Relaxed point defects in Na2CdTe2 (Ibam)

Each is one defect in a periodic cell, named by the atoms that it adds and removes. Nearby atoms may have rearranged, and its site needn't be the most stable one. Unless it was free, the lattice is the bulk crystal's, which may come from another functional.

One Cd vacancy (Cd11Na24Te24), relaxed in r2SCAN+rVV10:
59
Lattice="11.1613 -6.2183 -3.3146 22.3226 0 0 -11.1613 6.2183 16.5728" pbc="T T T"
Te 12.827 -5.231 -2.652
Na 25.013 -1.912 -0.265
Na 17.377 -1.609 -0.104
Te 13.125 -1.39 -0.106
Te 16.896 -4.668 0.01
Na 21.157 -4.615 0.004
Te 9.233 -4.517 0.038
Te 20.394 -1.701 -0.038
Na 9.996 -1.604 -0.004
Te 5.735 -1.55 -0.01
Te 24.286 -4.829 0.106
Na 28.538 -4.61 0.104
Na 13.852 -4.307 0.265
Cd 7.463 0 1.657
Cd 14.906 0 1.657
Te 23.988 -0.987 2.652
Na 19.867 -1.442 3.016
Na 12.283 -1.7 3.338
Na 4.8 -1.55 3.253
Te 16.612 -1.584 3.309
Te 9.157 -1.537 3.375
Cd -0.051 0.196 4.673
Cd 7.455 0.042 5.015
Cd 14.906 -0.161 5.061
Na -2.598 1.644 6.416
Te 20.791 -1.536 6.456
Te 5.711 -1.572 6.629
Na 9.974 -1.595 6.641
Na 17.647 -1.618 6.615
Te 1.749 1.477 6.559
Na 4.911 1.601 6.648
Na 12.281 1.555 6.582
Te 16.58 1.571 6.647
Te 9.156 1.63 6.676
Te 13.113 -1.663 6.759
Na 24.909 -1.57 6.876
Cd 7.449 0 8.286
Cd 14.886 0 8.286
Cd 22.258 0 8.286
Na 2.587 1.57 9.696
Te 13.113 1.663 9.813
Te 5.711 1.572 9.944
Na 9.974 1.595 9.931
Na 17.647 1.618 9.958
Te -1.532 1.536 10.116
Cd 14.906 0.161 11.512
Cd 7.455 -0.042 11.558
Cd 22.272 -0.196 11.9
Te 9.157 1.537 13.197
Na 12.283 1.7 13.234
Na -6.25 4.618 13.24
Te -2.006 4.589 13.211
Te 5.418 4.648 13.24
Na 4.8 1.55 13.319
Te 16.612 1.584 13.263
Na 1.12 4.663 13.305
Te 12.91 4.741 13.328
Na 8.564 4.574 13.472
Na -2.455 1.442 13.557
